Relaxed structures from a DFT study of these cases, among others:
- the reaction La(NMe2)2* + F* + HNMe2(g) → La(NMe2)3* + HF(g) at a top La atom (originally bonded to 9 F) on LaF3(0001)
- the reaction La(NMe2)3* → La vacancy + La(NMe2)3(g) at a top La atom (originally bonded to 9 F) on LaF3(0001)
- the reaction La* + 3 F* → La vacancy + LaF3(g) at a top La atom (originally bonded to 9 F) on LaF3(0001)
- the reaction La* + 3 F* + 3 HNMe2(g) → La vacancy + La(NMe2)3(g) + 3 HF(g) at a top La atom (originally bonded to 9 F) on LaF3(0001)
- the etch reaction LaF3(s) + 3 HNMe2(g) → La(NMe2)3(g) + 3 HF(g) of bulk LaF3 (P-3c1)
- the reaction La(NMe2)2* + F* + Ga(NMe2)3(g) → La(NMe2)3* + GaF(NMe2)2(g) at a top La atom (originally bonded to 9 F) on LaF3(0001)
- the reaction La* + 3 F* + 3 Ga(NMe2)3(g) → La vacancy + La(NMe2)3(g) + 3 GaF(NMe2)2(g) at a top La atom (originally bonded to 9 F) on LaF3(0001)
- a top La atom (originally bonded to 9 F) carrying 2 NMe2 (the surface has 2 F fewer) on LaF3(0001)

They can include metastable forms and reference structures, such as a clean host or a free molecule. Learned potentials proposed many of the starting structures, and made any amorphous part.

A slab (C6F78H18La27N3), relaxed in r2SCAN+rVV10 with the first 24 atoms held:
132
Lattice="12.3864 0 0 6.1932 10.727 0 0 0 30" pbc="T T F"
F 9.851 0.834 6.003
F 6.738 0.966 6.004
F 1.99 1.778 6.003
F 3.66 4.408 6.004
F 12.938 4.535 6
F 8.18 5.353 6.004
F 9.845 7.982 6
F 6.738 8.114 6.003
F 14.376 8.937 6
F 10.323 3.577 6.57
F 16.513 7.152 6.57
F 10.322 10.725 6.57
F 0 0 7.025
F 6.193 3.575 7.03
F 12.386 7.151 7.018
La 8.314 2.275 7.205
La 4.007 2.389 7.205
La 12.455 2.486 7.204
La 14.505 5.848 7.205
La 10.198 5.968 7.205
La 6.259 6.062 7.205
La 8.312 9.424 7.204
La 16.392 9.543 7.204
La 12.455 9.638 7.205
F 8.264 0.007 8.013
F 2.074 3.572 8.011
F 8.246 7.148 8.015
F 2.286 0.913 8.417
F 5.833 1.171 8.437
F 10.459 1.53 8.429
F 8.462 4.471 8.406
F 12.033 4.737 8.386
F 4.278 5.075 8.414
F 14.646 8.058 8.376
F 5.831 8.306 8.397
F 10.474 8.641 8.409
F 8.087 2.175 9.647
F 12.679 2.407 9.593
F 14.328 5.708 9.595
F 6.457 5.926 9.616
F 10.163 6.166 9.596
F 8.104 9.304 9.578
F 12.67 9.563 9.602
F 16.366 9.776 9.603
F 4.012 2.619 9.685
F 16.512 7.164 10.318
F 10.304 3.575 10.415
F 10.325 10.707 10.354
F 12.404 7.159 10.702
F 12.379 0.005 10.845
La 10.241 1.211 10.847
La 12.378 4.731 10.799
La 8.289 4.774 10.833
La 6.184 8.312 10.79
La 10.289 8.341 10.832
La 14.485 8.364 10.768
La 2.121 1.217 10.851
La 6.139 1.162 10.924
La 4.076 4.819 10.86
F 6.152 3.591 10.993
F 8.236 7.173 11.196
F 8.232 0.011 11.263
F 2.069 3.562 11.272
F 12.031 2.357 12.023
F 14.652 6.224 12.05
F 8.477 9.772 12.017
F 10.512 5.81 12.053
F 5.828 6.089 12.09
F 16.676 9.253 12.057
F 12.053 9.541 12.078
F 8.363 2.643 12.151
F 4.192 1.898 12.252
F 12.782 4.541 13.123
F 8.166 5.429 13.144
F 14.424 8.797 13.122
F 10.146 0.919 13.335
F 1.719 1.209 13.326
F 3.867 4.427 13.282
F 10.064 8.195 13.308
F 6.47 8.407 13.283
F 6.557 1.025 13.41
F 10.215 3.69 13.766
F 12.493 7.028 13.807
F 4.096 7.009 13.929
F 6.218 3.733 14.301
F 10.47 10.663 14.346
La 12.145 2.462 14.394
La 14.487 5.729 14.432
La 6.303 6.149 14.447
La 12.506 9.328 14.434
La 16.436 9.351 14.443
La 8.249 9.742 14.401
La 10.28 6.03 14.48
La 8.255 2.355 14.598
La 4.205 2.392 14.833
F 1.962 3.331 14.834
F 18.426 10.717 14.81
F 8.258 7.401 15.13
F 14.529 10.642 15.153
F 8.447 4.729 15.547
F 12.066 4.765 15.536
F 14.489 7.94 15.512
F 10.304 1.976 15.797
F 11.075 8.015 15.763
F 5.574 8.096 15.75
N 2.481 0.741 16.292
N 6.245 1.778 16.346
N 3.866 4.622 16.257
H 11.336 10.701 16.404
H 5.973 4.647 16.5
H 9.703 9.608 16.603
H 13.663 2.447 16.675
H 14.177 4.586 16.789
C 5.939 0.492 16.943
H 7.45 3.429 16.972
C 5.064 5.031 16.976
H 13.015 10.55 17.028
H 12.869 0.893 17.078
C 1.446 1.436 17.052
H 5.152 6.126 17.122
C 8.955 10.266 17.067
C 15.155 4.885 17.185
H 8.043 9.647 17.238
C 7.118 2.441 17.307
H 8.03 1.846 17.521
H 15.088 5.951 17.478
H 5.554 0.585 17.972
H 5.113 4.599 17.989
H 1.734 1.578 18.105
H 2.87 4.321 18.126
H 9.347 10.476 18.073
H 6.636 2.599 18.284

A slab (C6F78H18La27N3), relaxed in r2SCAN+rVV10 with the first 24 atoms held:
132
Lattice="12.3864 0 0 6.1932 10.727 0 0 0 30" pbc="T T F"
F 9.851 0.834 6.003
F 6.738 0.966 6.004
F 1.99 1.778 6.003
F 3.66 4.408 6.004
F 12.938 4.535 6
F 8.18 5.353 6.004
F 9.845 7.982 6
F 6.738 8.114 6.003
F 14.376 8.937 6
F 10.323 3.577 6.57
F 16.513 7.152 6.57
F 10.322 10.725 6.57
F 0 0 7.025
F 6.193 3.575 7.03
F 12.386 7.151 7.018
La 8.314 2.275 7.205
La 4.007 2.389 7.205
La 12.455 2.486 7.204
La 14.505 5.848 7.205
La 10.198 5.968 7.205
La 6.259 6.062 7.205
La 8.312 9.424 7.204
La 16.392 9.543 7.204
La 12.455 9.638 7.205
F 8.26 0.009 8.003
F 2.077 3.57 8.004
F 8.249 7.144 8.004
F 2.281 0.903 8.436
F 5.821 1.173 8.441
F 10.469 1.533 8.434
F 8.468 4.462 8.419
F 12.031 4.746 8.382
F 4.285 5.077 8.416
F 14.632 8.057 8.373
F 5.83 8.311 8.411
F 10.485 8.642 8.41
F 8.097 2.157 9.646
F 12.691 2.451 9.596
F 14.339 5.698 9.579
F 6.467 5.937 9.618
F 10.147 6.161 9.601
F 8.142 9.253 9.58
F 12.668 9.593 9.605
F 16.321 9.776 9.588
F 4.003 2.617 9.688
F 16.507 7.177 10.349
F 10.307 10.711 10.418
F 10.32 3.566 10.454
F 12.392 7.163 10.638
F 12.385 0.003 10.701
La 12.384 4.743 10.781
La 6.199 8.313 10.809
La 10.274 8.335 10.831
La 14.473 8.383 10.756
La 2.105 1.237 10.872
La 6.145 1.163 10.927
La 10.254 1.198 10.851
La 4.09 4.82 10.851
La 8.294 4.772 10.863
F 6.164 3.591 10.967
F 8.236 7.159 11.242
F 8.232 0.015 11.28
F 2.086 3.577 11.279
F 12.108 2.271 12.036
F 14.591 6.215 12.007
F 16.695 9.33 12.028
F 8.37 9.771 12.022
F 8.377 2.628 12.146
F 10.506 5.804 12.056
F 5.834 6.086 12.077
F 12.057 9.51 12.075
F 4.23 1.955 12.269
F 12.823 4.499 13.095
F 14.435 8.787 13.116
F 8.136 5.362 13.201
F 10.165 0.925 13.339
F 3.925 4.497 13.299
F 9.99 8.186 13.29
F 6.4 8.412 13.333
F 6.573 0.998 13.409
F 1.794 1.236 13.376
F 10.303 3.661 13.731
F 12.448 7.035 13.727
F 16.401 7.059 13.832
F 6.304 3.662 14.262
F 10.47 10.653 14.306
La 12.236 2.473 14.416
La 14.414 5.792 14.354
La 12.513 9.337 14.43
La 16.463 9.371 14.421
La 8.261 9.703 14.413
La 10.227 6.013 14.478
La 6.129 6.078 14.469
La 8.338 2.329 14.582
La 4.307 2.388 14.832
F 18.464 10.71 14.814
F 2.088 3.425 14.909
F 8.171 7.336 15.137
F 14.563 10.623 15.155
F 12.154 4.83 15.492
F 14.384 7.921 15.499
F 8.643 4.577 15.606
F 11.03 8.019 15.716
F 10.404 1.955 15.787
F 5.415 8.019 15.788
N 4.396 4.72 16.209
N 2.512 0.735 16.3
N 6.307 1.696 16.358
H 11.269 10.702 16.37
H 6.5 4.626 16.556
H 9.684 9.578 16.633
H 13.769 2.492 16.693
H 14.695 4.776 16.708
C 5.913 0.417 16.914
H 7.687 3.191 17.032
C 5.574 4.959 17.037
H 12.942 10.41 16.969
H 12.891 0.97 17.051
C 1.495 1.465 17.052
C 3.281 5.148 17.057
C 8.941 10.255 17.081
H 15.608 6.244 17.187
H 8.012 9.656 17.236
C 7.271 2.221 17.318
H 5.695 6.024 17.32
H 8.123 1.528 17.466
H 5.553 0.498 17.952
H 5.547 4.4 17.983
H 1.765 1.572 18.114
H 3.357 4.73 18.074
H 9.318 10.454 18.095
H 6.835 2.371 18.318

A slab (C6F78H18La27N3), relaxed in r2SCAN+rVV10 with the first 24 atoms held:
132
Lattice="12.3864 0 0 6.1932 10.727 0 0 0 30" pbc="T T F"
F 9.851 0.834 6.003
F 6.738 0.966 6.004
F 1.99 1.778 6.003
F 3.66 4.408 6.004
F 12.938 4.535 6
F 8.18 5.353 6.004
F 9.845 7.982 6
F 6.738 8.114 6.003
F 14.376 8.937 6
F 10.323 3.577 6.57
F 16.513 7.152 6.57
F 10.322 10.725 6.57
F 0 0 7.025
F 6.193 3.575 7.03
F 12.386 7.151 7.018
La 8.314 2.275 7.205
La 4.007 2.389 7.205
La 12.455 2.486 7.204
La 14.505 5.848 7.205
La 10.198 5.968 7.205
La 6.259 6.062 7.205
La 8.312 9.424 7.204
La 16.392 9.543 7.204
La 12.455 9.638 7.205
F 2.07 3.579 8.016
F 8.259 7.147 8.019
F 14.448 10.725 8.02
F 2.273 0.911 8.434
F 5.822 1.141 8.441
F 10.47 1.502 8.38
F 8.484 4.478 8.401
F 12.049 4.739 8.367
F 4.264 5.068 8.405
F 14.626 8.071 8.402
F 5.857 8.325 8.389
F 10.477 8.666 8.402
F 8.106 2.15 9.609
F 12.662 2.408 9.597
F 14.303 5.745 9.626
F 6.457 5.915 9.574
F 10.244 6.198 9.596
F 8.147 9.288 9.609
F 16.372 9.766 9.61
F 3.999 2.619 9.665
F 12.627 9.522 9.671
F 10.321 3.566 10.31
F 4.14 7.16 10.261
F 4.096 0.01 10.416
La 10.293 1.232 10.772
La 12.355 4.721 10.777
La 4.106 4.802 10.836
La 8.305 4.776 10.814
La 6.194 8.305 10.783
La 10.295 8.372 10.828
La 14.519 8.37 10.821
F 18.568 10.724 10.765
La 6.161 1.146 10.918
La 2.101 1.249 10.906
F 6.205 3.584 10.92
F 12.417 7.157 10.907
F 8.231 7.136 11.14
F 14.448 10.714 11.246
F 14.472 3.622 11.268
F 10.412 5.627 12.044
F 5.844 6.064 12.005
F 12.145 2.345 12.05
F 8.477 2.65 12.065
F 14.83 6.314 12.109
F 16.661 9.144 12.091
F 8.337 9.85 12.122
F 4.368 2.055 12.221
F 11.901 9.616 12.207
F 10.027 0.857 13.117
F 12.799 4.719 13.093
F 9.649 7.934 13.126
F 8.107 5.089 13.245
F 2.101 1.702 13.321
F 4.151 4.619 13.342
F 6.409 8.19 13.282
F 14.391 8.684 13.342
F 6.704 1.005 13.379
F 10.47 3.567 13.824
F 12.146 7.261 13.787
F 0.15 0.112 14.022
La 8.533 2.32 14.444
F 6.358 3.435 14.402
La 6.019 5.84 14.391
La 14.174 6.231 14.404
La 16.67 9.653 14.443
F 10.16 10.718 14.35
La 12.582 2.543 14.471
La 10.183 5.942 14.461
La 8.204 9.296 14.472
F 16.411 7.236 14.593
La 12.385 9.649 14.619
La 4.098 2.435 14.81
F 14.555 3.928 14.856
F 8.035 6.978 15.168
F 14.614 10.671 15.196
F 10.678 1.403 15.525
F 12.161 5.086 15.535
F 10.341 8.287 15.523
F 8.872 4.282 15.723
F 13.7 8.016 15.841
F 6.057 8.883 15.758
N 5.736 0.957 16.31
N 2.004 1.701 16.296
N 4.74 4.727 16.302
H 6.875 2.735 16.453
H 9.131 10.545 16.502
H 6.861 4.693 16.627
H 15.054 5.007 16.653
C 2.125 0.407 16.944
H 13.471 3.545 16.852
H 10.935 9.877 16.879
C 6.727 1.787 16.973
C 3.637 5.337 17.033
H 16.054 6.444 17.036
H 7.382 10.54 16.956
H 7.706 1.283 17.108
C 5.927 5.034 17.094
C 13.642 2.534 17.234
H 6.041 6.126 17.28
C 11.644 10.618 17.264
H 12.652 2.104 17.489
H 12.559 10.065 17.561
H 2.426 0.489 18.001
H 6.415 2.083 17.988
H 5.918 4.569 18.089
H 3.63 5.041 18.094
H 5.015 0.263 18.204
H 1.777 2.666 18.195

A slab (C6F78H18La27N3), relaxed in r2SCAN+rVV10 with the first 24 atoms held:
132
Lattice="12.3864 0 0 6.1932 10.727 0 0 0 30" pbc="T T F"
F 9.851 0.834 6.003
F 6.738 0.966 6.004
F 1.99 1.778 6.003
F 3.66 4.408 6.004
F 12.938 4.535 6
F 8.18 5.353 6.004
F 9.845 7.982 6
F 6.738 8.114 6.003
F 14.376 8.937 6
F 10.323 3.577 6.57
F 16.513 7.152 6.57
F 10.322 10.725 6.57
F 0 0 7.025
F 6.193 3.575 7.03
F 12.386 7.151 7.018
La 8.314 2.275 7.205
La 4.007 2.389 7.205
La 12.455 2.486 7.204
La 14.505 5.848 7.205
La 10.198 5.968 7.205
La 6.259 6.062 7.205
La 8.312 9.424 7.204
La 16.392 9.543 7.204
La 12.455 9.638 7.205
F 8.261 0.009 8.006
F 2.077 3.571 8.006
F 8.248 7.145 8.008
F 2.282 0.907 8.428
F 5.826 1.173 8.44
F 10.466 1.533 8.434
F 8.465 4.464 8.414
F 12.031 4.743 8.386
F 4.282 5.076 8.412
F 14.637 8.056 8.375
F 5.829 8.31 8.405
F 10.482 8.64 8.41
F 8.094 2.164 9.648
F 12.689 2.437 9.595
F 14.336 5.701 9.586
F 6.462 5.932 9.614
F 10.15 6.161 9.602
F 8.128 9.271 9.577
F 12.67 9.582 9.605
F 16.337 9.776 9.593
F 4.004 2.616 9.686
F 16.509 7.175 10.338
F 10.312 3.569 10.446
F 10.315 10.707 10.39
F 12.396 7.16 10.661
F 12.385 0.006 10.754
La 12.383 4.737 10.794
La 4.083 4.822 10.847
La 6.194 8.315 10.799
La 10.278 8.335 10.833
La 14.476 8.375 10.76
La 2.113 1.229 10.863
La 6.143 1.161 10.926
La 10.248 1.202 10.851
La 8.29 4.772 10.851
F 6.156 3.589 10.972
F 8.234 7.163 11.224
F 8.23 0.014 11.274
F 2.081 3.57 11.279
F 12.077 2.306 12.03
F 14.613 6.217 12.024
F 16.691 9.313 12.038
F 8.416 9.766 12.017
F 10.509 5.809 12.06
F 5.84 6.083 12.074
F 12.054 9.517 12.08
F 8.361 2.635 12.152
F 4.21 1.922 12.262
F 12.809 4.518 13.112
F 14.431 8.798 13.115
F 8.14 5.391 13.181
F 10.152 0.928 13.342
F 3.911 4.466 13.276
F 10.022 8.184 13.303
F 6.43 8.405 13.309
F 6.561 1.009 13.412
F 1.759 1.215 13.354
F 10.261 3.673 13.742
F 12.481 7.025 13.781
F 16.443 7.049 13.829
F 6.257 3.697 14.296
F 10.469 10.648 14.325
La 12.192 2.468 14.406
La 14.477 5.755 14.39
La 6.195 6.112 14.447
La 12.511 9.325 14.434
La 16.445 9.365 14.43
La 8.255 9.715 14.406
La 10.251 6.015 14.486
La 8.297 2.343 14.592
La 4.255 2.378 14.827
F 18.446 10.707 14.814
F 2.031 3.373 14.861
F 8.196 7.359 15.132
F 14.542 10.632 15.158
F 12.107 4.785 15.517
F 14.464 7.926 15.499
F 8.552 4.639 15.582
F 11.047 8.013 15.741
F 10.356 1.966 15.793
F 5.47 8.037 15.766
N 4.104 4.683 16.218
N 2.499 0.736 16.294
N 6.268 1.734 16.354
H 11.298 10.694 16.388
H 6.212 4.628 16.523
H 9.688 9.588 16.62
H 13.73 2.476 16.682
H 14.404 4.692 16.743
C 5.922 0.448 16.929
C 1.476 1.455 17.049
H 7.557 3.313 17.005
C 5.294 4.984 17.005
H 12.977 10.475 16.996
H 12.881 0.944 17.059
C 3 4.997 17.128
C 8.944 10.258 17.074
H 5.407 6.059 17.248
H 8.02 9.652 17.234
C 7.19 2.329 17.312
H 15.335 6.068 17.395
H 8.078 1.688 17.486
H 5.552 0.533 17.964
H 5.3 4.461 17.974
H 1.754 1.576 18.108
H 3.083 4.451 18.082
H 9.326 10.461 18.084
H 6.737 2.476 18.305

A molecule (C6H18LaN3), relaxed in r2SCAN+rVV10:
28
C6H18LaN3
La -0.187 -0.293 -0.323
N 0.971 1.083 -1.724
C 2.234 0.5 -2.111
C 0.798 2.389 -2.31
H 3.103 1.095 -1.784
H 2.329 0.37 -3.203
H 2.356 -0.501 -1.667
H 0.803 2.359 -3.413
H 1.596 3.09 -2.014
H -0.152 2.83 -1.999
N -2.113 0.51 0.595
C -2.688 1.568 -0.201
C -2.895 0.267 1.782
H -2.738 2.532 0.333
H -3.712 1.339 -0.542
H -2.089 1.745 -1.109
H -3.927 -0.043 1.549
H -2.974 1.162 2.421
H -2.443 -0.524 2.387
N 1.015 -1.786 0.912
C 2.396 -2.181 1.039
C 0.177 -2.506 1.841
H 2.548 -3.253 0.827
H 2.789 -2.005 2.054
H 3.025 -1.617 0.346
H 0.446 -2.326 2.895
H 0.208 -3.598 1.686
H -0.877 -2.205 1.731
